Relaxed structures from a DFT study of Ca on C's site in SiC (P63mc)

They can include metastable forms and reference structures, such as a clean host or a free molecule. Learned potentials proposed many of the starting structures, and made any amorphous part.

A periodic cell (C47CaSi48, charge -1, atomic moments summing to 0.5 μB), relaxed in r2SCAN:
96
Lattice="0 0 10.0772 9.2335 5.3309 0 0 10.6619 0" pbc="T T T"
Si 0.091 1.773 1.551
C 7.689 8.012 1.822
C 1.66 2.703 1.862
C 0.055 5.322 1.867
C 3.135 5.33 1.88
C 6.203 5.315 1.871
C 1.59 7.981 1.88
C 4.641 8.002 1.862
C 0.05 10.599 1.884
C 3.115 10.66 1.866
C 6.197 10.66 1.866
C 4.674 13.316 1.878
C 7.743 13.309 1.883
Si 1.599 4.439 2.519
Si 4.663 4.426 2.509
Si 0.052 7.097 2.509
Si 3.123 7.098 2.517
Si 6.148 7.1 2.465
Si 1.593 9.753 2.517
Si 4.652 9.777 2.495
Si 7.734 9.781 2.478
Si 3.133 12.431 2.516
Si 6.204 12.428 2.516
Si 7.746 15.08 2.51
Ca 8.574 7.198 3.921
C 1.614 4.442 4.407
C 4.679 4.423 4.399
C 0.056 7.089 4.4
C 3.142 7.084 4.407
C 6.156 7.073 4.376
C 1.658 9.687 4.406
C 4.646 9.784 4.367
C 7.771 9.778 4.362
C 3.179 12.416 4.401
C 6.219 12.424 4.407
C 7.769 15.103 4.414
Si 0.068 5.307 5.018
Si 3.147 5.316 5.029
Si 6.205 5.311 5.032
Si 1.612 7.938 5.031
Si 3.146 10.65 5.017
Si 4.688 13.313 5.028
Si 7.754 13.306 5.031
Si 1.642 2.617 5.076
Si 4.653 8.026 5.063
Si 6.18 10.641 5.053
Si 0.178 10.488 5.156
Si 6.994 8.427 5.394
C 0.047 5.322 6.897
C 3.131 5.313 6.913
C 6.198 5.315 6.904
C 1.582 7.968 6.917
C 3.139 10.644 6.901
C 4.67 13.324 6.912
C 7.752 13.321 6.916
C 1.624 2.656 6.959
C 4.606 7.965 6.957
C 7.769 7.959 6.995
C 0.071 10.603 6.994
C 6.198 10.708 6.95
Si 0.072 3.549 7.525
Si 1.594 6.197 7.545
Si 7.745 6.181 7.535
Si 6.154 8.9 7.532
Si 1.614 11.535 7.547
Si 6.21 14.197 7.545
Si 3.148 3.55 7.553
Si 4.655 6.206 7.557
Si 0.055 8.837 7.58
Si 3.105 8.869 7.56
Si 7.743 11.549 7.553
Si 4.662 11.56 7.558
C 0.059 3.596 9.39
C 3.148 3.555 9.435
C 1.599 6.212 9.441
C 4.666 6.208 9.449
C 7.706 6.174 9.394
C 3.118 8.876 9.449
C 6.187 8.886 9.424
C 1.633 11.522 9.406
C 4.665 11.544 9.449
C 7.748 11.545 9.447
C 6.209 14.194 9.442
C 0.053 8.856 9.454
Si 1.582 2.656 10.016
Si 7.765 7.973 9.991
Si 0.052 10.677 10.028
Si 0.057 5.33 10.052
Si 3.129 5.318 10.069
Si 6.2 5.309 10.051
Si 1.588 7.985 10.073
Si 4.664 7.994 10.051
Si 6.204 10.649 10.056
Si 3.13 10.652 10.059
Si 4.664 13.315 10.068
Si 7.749 13.316 10.072

A periodic cell (C47CaSi48, charge -1, atomic moments summing to 0.5 μB), relaxed in r2SCAN:
96
Lattice="0 0 10.0772 9.2335 5.3309 0 0 10.6619 0" pbc="T T T"
Si 4.605 2.685 0
Si 3.068 10.669 0.008
C 7.621 8.039 1.82
C 1.523 2.694 1.855
C 4.597 2.685 1.886
C 9.201 5.328 1.853
C 3.062 5.351 1.88
C 6.142 5.354 1.863
C 1.512 8.004 1.885
C 4.58 8.017 1.878
C 3.052 10.678 1.888
C 6.123 10.687 1.879
C 9.212 10.66 1.863
C 7.673 13.333 1.881
Si 9.147 7.155 2.434
Si 3.047 1.8 2.508
Si 1.521 4.452 2.502
Si 4.61 4.47 2.506
Si 7.672 4.455 2.501
Si 3.05 7.123 2.529
Si 6.116 7.128 2.494
Si 1.504 9.787 2.507
Si 4.591 9.79 2.51
Si 7.66 9.797 2.493
Si 9.207 12.429 2.504
Si 6.131 12.459 2.531
C 7.617 4.433 4.371
C 1.518 4.519 4.371
C 4.651 4.494 4.376
C 3.055 7.128 4.416
C 6.079 7.128 4.384
C 1.561 9.769 4.395
C 4.608 9.783 4.403
C 7.643 9.831 4.383
C 3.089 12.418 4.394
C 9.206 12.388 4.376
C 6.131 12.455 4.417
Ca 0.606 1.425 4.976
Si 6.155 5.363 5.021
Si 4.572 8.012 5.028
Si 7.569 8.069 4.974
Si 3.098 10.65 5.038
Si 9.208 10.648 5.019
Si 6.125 10.698 5.028
Si 4.614 2.732 5.072
Si 3.116 5.36 5.057
Si 1.488 7.965 5.069
Si 7.691 13.286 5.061
Si 2.304 3.171 5.334
Si 9.174 15.077 5.339
C 6.157 5.334 6.917
C 4.616 8.012 6.912
C 7.678 8.005 6.905
C 3.077 10.662 6.928
C 6.142 10.656 6.912
C 9.231 10.659 6.916
C 0.001 0.005 6.98
C 1.541 2.664 6.975
C 3.098 5.391 6.96
C 1.574 7.962 6.961
C 4.663 13.314 6.964
C 7.651 13.279 6.962
Si 3.129 3.59 7.528
Si 7.686 6.229 7.544
Si 6.14 8.894 7.535
Si 9.223 8.889 7.54
Si 9.227 14.154 7.522
Si 1.552 6.216 7.576
Si 4.625 6.25 7.564
Si 3.079 8.875 7.565
Si 1.559 11.542 7.606
Si 7.673 11.532 7.563
Si 4.627 11.557 7.566
Si 6.167 14.207 7.578
C 3.087 3.577 9.439
C 7.684 6.233 9.433
C 6.126 8.904 9.426
C 9.218 8.886 9.431
C 9.221 14.198 9.435
C 1.53 0.895 9.467
C 6.153 3.571 9.464
C 1.525 6.216 9.463
C 4.616 6.24 9.453
C 3.061 8.895 9.456
C 7.679 11.545 9.453
C 4.601 11.561 9.457
Si 7.663 8.014 10.039
Si 1.538 2.688 10.057
Si 3.074 5.341 10.075
Si 6.149 5.348 10.068
Si 9.213 5.32 10.054
Si 1.517 7.998 10.076
Si 4.599 8.012 10.072
Si 6.135 10.671 10.073
Si 9.217 10.658 10.066
Si 7.686 13.328 10.074

A periodic cell (C47CaSi48, charge -2), relaxed in r2SCAN:
96
Lattice="0 0 10.0772 9.2335 5.3309 0 0 10.6619 0" pbc="T T T"
Si 0.006 5.328 0.011
Si 3.09 5.331 0.029
Si 6.154 5.334 0
Si 1.539 7.99 0.002
Si 4.624 8.003 0.017
Si 3.098 10.662 0.001
Si 6.165 10.658 0.019
Si 4.626 13.33 0.025
Si 7.708 13.326 0.004
Si 9.217 7.139 1.577
C 0.012 10.6 1.846
C 1.597 2.694 1.91
C 0.005 5.313 1.895
C 3.091 5.337 1.911
C 6.158 5.333 1.893
C 1.543 7.97 1.889
C 4.609 7.999 1.902
C 7.625 8.024 1.889
C 3.094 10.658 1.891
C 6.162 10.665 1.905
C 4.633 13.325 1.91
C 7.699 13.315 1.893
Si 4.622 4.441 2.539
Si 1.567 9.731 2.498
Si 4.629 9.772 2.534
Si 7.694 9.767 2.55
Si 3.093 12.439 2.544
Si 6.164 12.435 2.549
Si 9.232 12.418 2.526
Si 7.692 15.09 2.508
Si 1.552 4.451 2.555
Si 3.081 7.106 2.552
Si 6.137 7.112 2.553
Ca 0.291 1.143 3.956
C 4.623 4.442 4.426
C 7.667 4.458 4.39
C 1.588 4.558 4.434
C 3.074 7.131 4.439
C 6.076 7.119 4.426
C 1.593 9.737 4.399
C 4.625 9.79 4.425
C 7.687 9.796 4.429
C 3.094 12.445 4.433
C 6.17 12.445 4.436
C 9.227 12.4 4.395
Si -0.001 5.327 5.038
Si 6.157 5.358 5.037
Si 3.094 10.668 5.049
Si 4.624 2.672 5.056
Si 3.113 5.373 5.058
Si 1.507 7.961 5.089
Si 4.6 8.015 5.052
Si 7.7 7.982 5.075
Si 6.166 10.67 5.05
Si 7.731 13.312 5.082
Si 1.625 2.845 5.177
Si -0.001 9.802 5.411
C 0.009 5.339 6.927
C 3.106 5.333 6.947
C 6.162 5.327 6.919
C 4.626 8.006 6.939
C 3.091 10.657 6.927
C 6.155 10.661 6.938
C 4.625 13.329 6.945
C 0.018 0.039 7.018
C 1.593 2.716 7.039
C 1.593 7.951 6.983
C 7.678 8.024 6.982
C 7.657 13.29 6.981
Si 7.691 6.239 7.54
Si 0.011 8.83 7.547
Si 1.572 0.914 7.556
Si 0.003 3.567 7.562
Si 3.12 3.575 7.607
Si 1.566 6.196 7.588
Si 4.631 6.233 7.567
Si 3.094 8.875 7.582
Si 6.153 8.896 7.574
Si 7.691 11.534 7.582
Si 4.628 11.555 7.569
Si 6.161 14.21 7.578
C 0.003 3.602 9.426
C 7.654 6.198 9.408
C 0.009 8.863 9.446
C 1.599 11.535 9.422
C 3.111 3.568 9.488
C 1.552 6.206 9.479
C 4.62 6.23 9.466
C 3.085 8.883 9.475
C 6.144 8.898 9.459
C 7.7 11.545 9.475
C 4.635 11.556 9.467
C 6.163 14.216 9.474
Si 0.01 0.025 10.018
Si 7.71 7.986 10.04
Si 1.526 2.658 10.056

A periodic cell (C47CaSi48, charge -2), relaxed in r2SCAN:
96
Lattice="0 0 10.0772 9.2335 5.3309 0 0 10.6619 0" pbc="T T T"
Si 3.104 5.324 0.012
Si 1.559 7.988 0.017
Si 3.096 10.657 0.003
Si 4.635 13.323 0.015
Si 7.721 13.316 0.014
Si 0.048 1.764 1.554
C 7.657 8.023 1.819
C 1.615 2.707 1.891
C 0.025 5.329 1.881
C 3.107 5.34 1.894
C 6.173 5.317 1.883
C 1.563 7.988 1.901
C 4.62 8.004 1.88
C 0.012 10.595 1.898
C 3.083 10.666 1.887
C 6.162 10.667 1.881
C 4.642 13.321 1.9
C 7.712 13.309 1.898
Si 4.634 4.433 2.527
Si 1.573 4.455 2.541
Si 0.023 7.102 2.527
Si 3.099 7.108 2.541
Si 6.142 7.102 2.487
Si 1.557 9.762 2.547
Si 4.62 9.779 2.515
Si 7.701 9.786 2.49
Si 3.095 12.439 2.544
Si 6.172 12.431 2.54
Si 7.708 15.08 2.539
Ca 8.655 7.335 3.925
C 4.649 4.432 4.416
C 1.608 4.499 4.419
C 0.028 7.095 4.416
C 3.128 7.109 4.426
C 6.15 7.075 4.387
C 1.609 9.698 4.426
C 4.608 9.79 4.386
C 7.742 9.79 4.376
C 3.15 12.43 4.425
C 6.182 12.409 4.43
C 7.699 15.048 4.421
Si 0.048 5.319 5.03
Si 3.129 5.341 5.044
Si 6.191 5.31 5.035
Si 1.581 7.96 5.045
Si 3.097 10.661 5.03
Si 4.659 13.316 5.044
Si 7.717 13.299 5.044
Si 1.613 2.674 5.098
Si 4.638 8.037 5.076
Si 0.081 10.549 5.136
Si 6.145 10.634 5.074
Si 6.98 8.424 5.407
C 0.02 5.326 6.912
C 3.107 5.322 6.934
C 6.174 5.321 6.915
C 1.557 7.973 6.935
C 3.107 10.652 6.918
C 4.644 13.333 6.932
C 7.723 13.317 6.933
C 1.608 2.669 6.99
C 4.582 7.972 6.973
C 7.748 7.965 7.013
C 0.042 10.594 7.014
C 6.165 10.716 6.971
Si 0.051 3.551 7.536
Si 7.729 6.181 7.54
Si 6.13 8.907 7.539
Si 3.121 3.556 7.576
Si 1.568 6.203 7.56
Si 4.633 6.213 7.57
Si 0.027 8.843 7.589
Si 3.078 8.876 7.574
Si 1.574 11.539 7.553
Si 4.629 11.569 7.576
Si 7.714 11.551 7.57
Si 6.187 14.202 7.559
C 0.031 3.602 9.404
C 7.675 6.176 9.404
C 6.156 8.893 9.434
C 1.602 11.521 9.419
C 3.122 3.561 9.462
C 1.572 6.215 9.458
C 4.64 6.215 9.463
C 0.024 8.85 9.47
C 3.09 8.88 9.467
C 7.716 11.546 9.464
C 4.632 11.552 9.468
C 6.182 14.197 9.458
Si 1.548 2.656 10.037
Si 7.733 7.979 9.998
Si 0.02 10.672 10.041
Si 0.028 5.333 10.068
Si 6.172 5.313 10.069
Si 4.639 7.999 10.07
Si 6.171 10.653 10.072

A periodic cell (C47CaSi48, charge -2), relaxed in r2SCAN:
96
Lattice="0 0 10.0772 9.2335 5.3309 0 0 10.6619 0" pbc="T T T"
Si 1.589 7.978 0.002
Si 7.749 13.308 -0.001
Si 0.08 1.77 1.55
C 7.681 8.017 1.81
C 1.65 2.703 1.872
C 0.054 5.319 1.865
C 3.136 5.33 1.876
C 6.201 5.314 1.866
C 1.592 7.978 1.885
C 4.644 8.001 1.863
C 0.047 10.596 1.888
C 3.113 10.662 1.871
C 6.192 10.662 1.866
C 4.673 13.315 1.882
C 7.744 13.308 1.883
Si 1.602 4.449 2.527
Si 4.664 4.426 2.508
Si 0.052 7.094 2.511
Si 3.127 7.097 2.524
Si 6.158 7.098 2.469
Si 1.591 9.75 2.529
Si 4.651 9.776 2.5
Si 7.731 9.779 2.476
Si 3.127 12.435 2.526
Si 6.205 12.428 2.523
Si 7.738 15.081 2.52
Ca 8.604 7.228 3.908
C 4.679 4.423 4.397
C 1.637 4.495 4.403
C 0.055 7.091 4.399
C 3.155 7.093 4.409
C 6.157 7.073 4.373
C 1.66 9.671 4.408
C 4.641 9.789 4.37
C 7.774 9.788 4.356
C 3.164 12.426 4.406
C 6.215 12.416 4.412
C 7.741 15.071 4.407
Si 0.077 5.312 5.012
Si 3.157 5.33 5.026
Si 6.211 5.306 5.022
Si 1.613 7.94 5.029
Si 3.131 10.657 5.014
Si 4.68 13.308 5.026
Si 7.753 13.31 5.027
Si 1.605 2.665 5.064
Si 4.657 8.033 5.061
Si 0.154 10.497 5.15
Si 6.178 10.635 5.057
Si 7.013 8.422 5.381
C 0.047 5.317 6.894
C 3.136 5.315 6.915
C 6.204 5.316 6.899
C 1.586 7.962 6.92
C 3.137 10.644 6.902
C 4.672 13.324 6.913
C 7.751 13.313 6.917
C 1.63 2.66 6.966
C 4.609 7.967 6.956
C 7.776 7.954 6.989
C 0.073 10.581 7.015
C 6.196 10.71 6.954
Si 0.077 3.541 7.521
Si 1.596 6.193 7.543
Si 7.758 6.173 7.53
Si 6.159 8.899 7.522
Si 1.606 11.534 7.541
Si 6.214 14.197 7.542
Si 3.147 3.547 7.553
Si 4.66 6.207 7.553
Si 0.056 8.831 7.582
Si 3.106 8.868 7.559
Si 7.744 11.546 7.552
Si 4.66 11.56 7.559
C 0.059 3.593 9.389
C 3.154 3.556 9.439
C 1.6 6.206 9.441
C 4.669 6.208 9.445
C 7.707 6.171 9.393
C 6.182 8.89 9.422
C 1.633 11.518 9.405
C 7.748 11.54 9.447
C 6.212 14.193 9.441
C 0.054 8.839 9.46
C 3.116 8.876 9.451
C 4.66 11.546 9.451
Si 1.58 2.652 10.02
Si 7.761 7.973 9.985
Si 0.052 10.669 10.03
Si 0.057 5.324 10.052
Si 3.134 5.318 10.071
Si 6.201 5.308 10.051
Si 4.665 7.993 10.052
Si 6.202 10.649 10.056
Si 3.126 10.652 10.064
Si 4.666 13.317 10.073

A periodic cell (C47CaSi48), relaxed in r2SCAN:
96
Lattice="0 0 10.0772 9.2335 5.3309 0 0 10.6619 0" pbc="T T T"
Si 0.095 1.777 1.555
C 7.691 8.011 1.825
C 1.666 2.701 1.853
C 0.053 5.32 1.868
C 3.132 5.326 1.88
C 6.202 5.318 1.871
C 1.587 7.981 1.88
C 4.636 8.003 1.863
C 0.054 10.604 1.878
C 3.119 10.659 1.869
C 6.197 10.663 1.87
C 4.677 13.317 1.875
C 7.746 13.318 1.883
Si 1.596 4.431 2.509
Si 4.663 4.426 2.504
Si 0.052 7.096 2.506
Si 3.117 7.094 2.511
Si 6.139 7.103 2.456
Si 1.597 9.755 2.506
Si 4.655 9.777 2.495
Si 7.732 9.784 2.477
Si 3.14 12.431 2.507
Si 6.209 12.436 2.508
Si 7.751 15.09 2.498
Ca 8.508 7.179 3.905
C 1.586 4.396 4.404
C 4.68 4.424 4.396
C 0.056 7.087 4.399
C 3.128 7.069 4.404
C 6.148 7.08 4.38
C 1.672 9.693 4.401
C 4.657 9.782 4.371
C 7.758 9.774 4.368
C 3.191 12.407 4.397
C 6.233 12.451 4.402
C 7.8 15.154 4.417
Si 0.059 5.302 5.025
Si 3.137 5.298 5.029
Si 6.198 5.318 5.041
Si 1.609 7.93 5.036
Si 3.164 10.646 5.024
Si 6.182 10.669 5.045
Si 4.696 13.319 5.03
Si 7.769 13.319 5.037
Si 1.676 2.577 5.089
Si 4.635 8.02 5.063
Si 0.213 10.45 5.186
Si 6.982 8.425 5.391
C 0.046 5.322 6.898
C 3.127 5.311 6.91
C 6.196 5.316 6.907
C 1.581 7.972 6.918
C 3.14 10.643 6.905
C 6.199 10.699 6.941
C 4.672 13.322 6.91
C 7.751 13.323 6.915
C 1.619 2.649 6.954
C 4.61 7.968 6.956
C 7.756 7.963 6.987
C 0.071 10.618 6.994
Si 0.066 3.553 7.525
Si 1.592 6.197 7.547
Si 7.736 6.185 7.541
Si 6.209 14.199 7.547
Si 3.15 3.551 7.553
Si 4.651 6.205 7.558
Si 0.053 8.836 7.581
Si 3.106 8.869 7.564
Si 6.15 8.901 7.559
Si 1.621 11.535 7.561
Si 7.745 11.548 7.554
Si 4.663 11.558 7.559
C 0.061 3.594 9.388
C 3.148 3.554 9.428
C 1.598 6.212 9.441
C 4.664 6.211 9.449
C 7.708 6.176 9.397
C 0.054 8.861 9.45
C 3.118 8.877 9.45
C 6.189 8.887 9.437
C 1.634 11.524 9.413
C 4.666 11.546 9.448
C 7.747 11.547 9.448
C 6.209 14.197 9.44
Si 1.589 2.659 10.012
Si 0.056 5.331 10.049
Si 6.198 5.31 10.05
Si 7.771 7.972 9.993
Si 0.053 10.674 10.025
Si 3.128 5.318 10.066
Si 1.588 7.985 10.071
Si 4.66 7.994 10.053
Si 3.134 10.651 10.061
Si 6.204 10.654 10.06
Si 4.666 13.317 10.065
Si 7.748 13.32 10.069

A periodic cell (C91CaSi92, charge -2), relaxed in r2SCAN:
184
Lattice="1.5389 7.9964 10.0772 10.7724 7.9964 0 -9.2335 10.6619 0" pbc="T T T"
Si 3.076 5.329 0.005
Si 6.15 5.329 0
Si -4.619 7.994 0.004
Si -1.54 7.99 0.005
Si 1.536 7.994 0.002
Si 4.612 8.003 0.002
Si -3.08 10.662 0.013
Si 3.078 10.665 0.003
Si -4.621 13.336 -0.001
Si 0.044 1.803 1.624
C 1.622 2.714 1.873
C 0.004 5.324 1.881
C 3.087 5.341 1.892
C -4.625 7.997 1.89
C -1.545 7.99 1.893
C 1.541 7.993 1.891
C 4.62 8.005 1.889
C 7.686 7.994 1.864
C -6.161 10.669 1.879
C -3.082 10.66 1.898
C -0.003 10.657 1.888
C 3.076 10.662 1.89
C 6.14 10.672 1.872
C 9.184 10.681 1.891
C -4.607 13.329 1.89
C -1.536 13.326 1.887
C 1.54 13.32 1.875
C 4.609 13.331 1.876
C 7.688 13.328 1.882
C -3.073 15.994 1.891
C 0 15.977 1.878
C 3.075 15.995 1.881
C 1.528 18.608 1.893
Si -1.54 4.452 2.514
Si 1.553 4.455 2.538
Si -3.088 7.106 2.527
Si -0.001 7.103 2.518
Si 3.084 7.113 2.522
Si 6.154 7.105 2.514
Si -4.625 9.774 2.524
Si -1.543 9.768 2.52
Si 1.537 9.771 2.518
Si 4.613 9.779 2.528
Si 7.655 9.773 2.491
Si -6.139 12.445 2.537
Si -3.074 12.441 2.522
Si 0.001 12.436 2.513
Si 3.076 12.439 2.515
Si 6.143 12.45 2.512
Si -4.613 15.105 2.523
Si -1.537 15.098 2.529
Si 1.543 15.092 2.509
Si 4.609 15.104 2.525
Si -0.024 17.737 2.493
Si 3.082 17.769 2.516
Ca 0.9 20.066 4.061
C 1.572 4.489 4.421
C -0.001 7.111 4.409
C 3.091 7.124 4.412
C 7.663 9.734 4.386
C -4.621 9.777 4.415
C -1.543 9.768 4.41
C 1.536 9.774 4.409
C 4.622 9.786 4.417
C -6.103 12.447 4.421
C -3.062 12.438 4.415
C 0 12.429 4.406
C 3.074 12.432 4.408
C 6.114 12.465 4.384
C 9.257 12.5 4.38
C -4.603 15.11 4.416
C -1.524 15.097 4.421
C 1.543 15.057 4.382
C 4.605 15.102 4.415
C 7.674 15.11 4.415
C -3.081 17.764 4.406
C -0.055 17.761 4.387
C 3.135 17.772 4.383
Si 0.021 5.332 5.035
Si -1.554 7.986 5.025
Si 1.54 7.996 5.028
Si 4.623 8.011 5.028
Si -3.081 10.66 5.032
Si -0.006 10.657 5.029
Si 3.08 10.66 5.031
Si -4.6 13.332 5.041
Si -1.531 13.325 5.035
Si 1.537 13.313 5.024
Si 4.602 13.336 5.03
Si -6.139 16.006 5.039
Si -3.063 15.985 5.038
Si 6.139 15.995 5.036
Si 4.623 18.682 5.039
Si 6.17 10.714 5.078
Si 7.66 13.312 5.066
Si 0.052 15.979 5.081
Si 3.043 15.981 5.069
Si -1.571 18.64 5.057
Si 3.085 21.33 5.059
Si 8.563 11.081 5.353
Si 1.561 17.87 5.356
C 1.54 7.994 6.912
C -3.085 10.659 6.919
C -0.006 10.661 6.912
C 3.067 10.663 6.914
C -4.604 13.332 6.931
C -1.539 13.316 6.923
C 1.537 13.335 6.909
C 4.617 13.32 6.922
C 10.766 13.325 6.923
C -6.147 16 6.926
C -3.079 15.992 6.928
C 6.147 16.003 6.925
C 9.228 15.992 6.905
C -4.608 18.65 6.908
C -1.54 18.655 6.939
C 4.608 18.663 6.93
C 6.111 10.642 6.964
C 7.679 13.377 6.961
C -0.038 15.958 6.972
C 3.113 15.962 6.965
C 1.539 18.68 7.019
C 0.02 21.313 7.014
C 3.115 21.348 6.975
Si -0.01 8.879 7.526
Si 3.09 8.879 7.53
Si -1.547 11.546 7.549
Si 1.533 11.562 7.529
Si 7.658 11.572 7.538
Si 1.538 16.84 7.542
Si 7.69 16.879 7.545
Si 4.604 11.548 7.561
Si -3.07 14.214 7.558
Si -0.01 14.199 7.569
Si 3.087 14.203 7.566
Si 6.143 14.234 7.569
Si 9.226 14.224 7.558
Si -7.694 16.877 7.55
Si -4.615 16.883 7.553
Si -1.546 16.868 7.576
Si 4.616 16.881 7.566
Si -3.091 19.546 7.571
Si -0.002 19.547 7.586
Si 3.082 19.572 7.569
Si 6.152 19.55 7.553
Si 1.56 22.208 7.565
Si 4.632 22.223 7.567
C 3.119 8.869 9.399
C -1.54 11.548 9.434
C 1.54 11.59 9.399
C 4.621 11.564 9.438
C -4.611 16.882 9.449
C 7.685 16.883 9.441
C 10.734 16.861 9.397
C 6.153 19.552 9.448
C 3.079 24.882 9.436
C -3.072 14.217 9.452
C -0.001 14.208 9.461
C 3.08 14.213 9.459
C 6.147 14.225 9.463
C 9.232 14.211 9.451
C -1.543 16.883 9.467
C 1.536 16.863 9.465
C 4.614 16.889 9.461
C -3.071 19.547 9.461
C -0.004 19.544 9.472
C 3.081 19.546 9.462
C -1.553 22.222 9.461
C 1.541 22.215 9.459
C 4.628 22.223 9.459
Si 1.538 8.042 10.039
Si 0.035 10.638 10.039
Si 3.066 10.657 10.03
Si 9.223 15.989 10.049
Si -1.537 13.318 10.073
Si 1.542 13.328 10.068
Si 1.539 18.646 10.074
Si -4.609 18.659 10.065
Si 7.697 18.663 10.06
Si -0.009 21.333 10.074
Si 3.083 21.326 10.07
Si 6.156 21.331 10.073
Si 1.545 23.993 10.066
Si 4.615 23.999 10.072

A periodic cell (C91CaSi92), relaxed in r2SCAN:
184
Lattice="1.5389 7.9964 10.0772 10.7724 7.9964 0 -9.2335 10.6619 0" pbc="T T T"
Si 6.156 5.346 0.012
Si -1.547 7.981 0.016
Si 1.544 7.986 0.013
Si 4.618 8.005 0.002
Si 7.707 8.007 0.001
Si -0.001 10.65 0.009
Si -3.082 10.657 0.006
Si 3.074 10.659 0.001
Si -1.541 13.329 0.008
Si 1.54 13.323 0.001
C 1.752 2.791 1.692
C 0.008 5.341 1.876
C 3.107 5.361 1.874
C -4.623 7.997 1.881
C -1.545 7.992 1.898
C 1.548 7.995 1.895
C 4.631 8.01 1.892
C 7.721 8.012 1.914
C -6.148 10.665 1.87
C -3.077 10.658 1.89
C -0.002 10.658 1.894
C 3.074 10.659 1.888
C 6.122 10.694 1.864
C 9.268 10.698 1.857
C -4.582 13.336 1.879
C -1.532 13.32 1.895
C 1.543 13.316 1.889
C 4.606 13.33 1.873
C 7.688 13.336 1.885
C 0.008 15.947 1.871
C -3.065 16.007 1.899
C 3.076 15.985 1.875
C 1.585 18.671 1.855
Si 0.307 1.956 2.24
Si -1.534 4.472 2.525
Si 1.571 4.486 2.498
Si -3.088 7.116 2.525
Si 0.003 7.114 2.521
Si 3.092 7.117 2.522
Si 6.163 7.116 2.533
Si -4.617 9.773 2.515
Si -1.541 9.77 2.523
Si 1.536 9.771 2.521
Si 4.604 9.779 2.525
Si 7.628 9.84 2.463
Si -6.107 12.444 2.499
Si -3.07 12.435 2.521
Si 0.003 12.433 2.524
Si 3.078 12.433 2.518
Si 6.144 12.463 2.516
Si -4.608 15.11 2.52
Si -1.544 15.088 2.529
Si 1.554 15.082 2.522
Si 4.614 15.101 2.511
Si 0.024 17.676 2.466
Si 3.103 17.761 2.52
Ca 0.403 19.773 3.724
C 1.487 4.393 4.375
C -0.003 7.124 4.412
C 3.064 7.087 4.412
C -4.616 9.777 4.408
C -1.546 9.777 4.415
C 1.531 9.772 4.412
C 4.602 9.769 4.415
C -6.231 12.423 4.375
C -3.108 12.435 4.411
C -0.015 12.431 4.416
C 3.07 12.431 4.411
C 6.142 12.441 4.41
C 9.176 12.578 4.416
C -4.639 15.091 4.407
C -1.551 15.087 4.42
C 1.538 15.079 4.415
C 4.63 15.072 4.405
C 7.67 15.142 4.417
C 3.163 17.654 4.413
C -3.093 17.756 4.422
C 7.65 9.821 4.454
C 0.019 17.698 4.462
Si 2.728 21.124 4.871
Si 0.004 5.346 5.022
Si -1.546 8.004 5.037
Si 1.535 7.996 5.033
Si 4.596 7.985 5.036
Si -3.086 10.662 5.034
Si -0.009 10.657 5.035
Si 3.065 10.657 5.031
Si -4.686 13.309 5.019
Si -1.564 13.312 5.037
Si 1.528 13.31 5.037
Si 4.61 13.318 5.028
Si 7.647 13.383 5.045
Si -6.203 15.944 5.019
Si 3.098 15.928 5.045
Si -3.098 15.969 5.038
Si 6.14 16.008 5.036
Si 4.623 18.661 5.021
Si 6.129 10.676 5.054
Si -0.001 15.948 5.065
Si -1.585 18.627 5.092
Si 9.189 10.924 5.232
Si 1.74 18.488 5.238
C 1.533 7.992 6.92
C -3.09 10.658 6.923
C -0.012 10.657 6.921
C 3.073 10.661 6.915
C 6.143 10.66 6.931
C -4.647 13.315 6.908
C -1.558 13.318 6.923
C 1.529 13.321 6.923
C 4.612 13.336 6.91
C 7.675 13.338 6.937
C 10.761 13.321 6.92
C -6.18 15.974 6.907
C -3.09 15.982 6.923
C -0.011 15.966 6.949
C 3.071 15.972 6.937
C 6.143 16 6.927
C 9.225 15.992 6.928
C -4.621 18.646 6.919
C 4.599 18.655 6.919
C 3.005 21.283 6.874
C -1.546 18.648 6.954
C 1.542 18.591 7.062
C -0.053 21.36 7.057
Si -0.004 8.882 7.549
Si 3.076 8.878 7.535
Si -1.554 11.546 7.547
Si 1.529 11.548 7.537
Si 4.621 11.564 7.519
Si -3.106 14.203 7.545
Si -7.704 16.872 7.542
Si -4.637 16.862 7.544
Si 6.136 19.542 7.544
Si 4.559 22.179 7.502
Si 7.651 11.572 7.609
Si -0.018 14.195 7.564
Si 3.073 14.203 7.559
Si 6.144 14.229 7.559
Si 9.227 14.215 7.556
Si 1.529 16.828 7.616
Si -1.549 16.861 7.571
Si 4.605 16.882 7.557
Si 7.686 16.882 7.555
Si -3.091 19.546 7.564
Si -0.006 19.543 7.584
Si 3.07 19.55 7.58
Si 1.538 22.205 7.576
C 3.091 8.894 9.42
C -1.542 11.554 9.439
C 1.55 11.558 9.422
C 4.665 11.584 9.379
C -3.089 14.212 9.442
C -4.625 16.877 9.439
C 10.78 16.888 9.447
C 6.146 19.545 9.439
C 4.601 22.203 9.421
C 3.077 24.877 9.436
C -0.008 14.205 9.455
C 3.08 14.21 9.451
C 6.161 14.233 9.453
C 9.237 14.225 9.458
C -1.543 16.873 9.46
C 1.536 16.851 9.494
C 4.613 16.881 9.454
C 7.699 16.885 9.456
C -0.004 19.542 9.471
C 3.078 19.543 9.471
C -3.077 19.55 9.454
C -1.545 22.232 9.487
C 1.541 22.209 9.466
Si 1.554 7.998 10.05
Si 3.143 10.702 9.95
Si 0.007 10.676 10.052
Si -1.55 13.327 10.072
Si 1.539 13.327 10.07
Si 4.629 13.337 10.063
Si -3.089 15.988 10.071
Si -4.617 18.656 10.062
Si 7.686 18.669 10.05
Si -3.072 21.333 10.072
Si 6.141 21.323 10.057
Si 1.543 23.982 10.058
Si 4.61 23.978 10.057
